Relaxed crystal structures

NaAlGe (P4/nmm), relaxed in PBEsol:
{"group": "P4/nmm", "origin": 2, "cell": {"a": 4.141, "c": 7.36}, "sites": [["Na", "2c", 0.25, 0.25, 0.3614], ["Al", "2a", 0.75, 0.25, 0], ["Ge", "2c", 0.25, 0.25, 0.785]]}
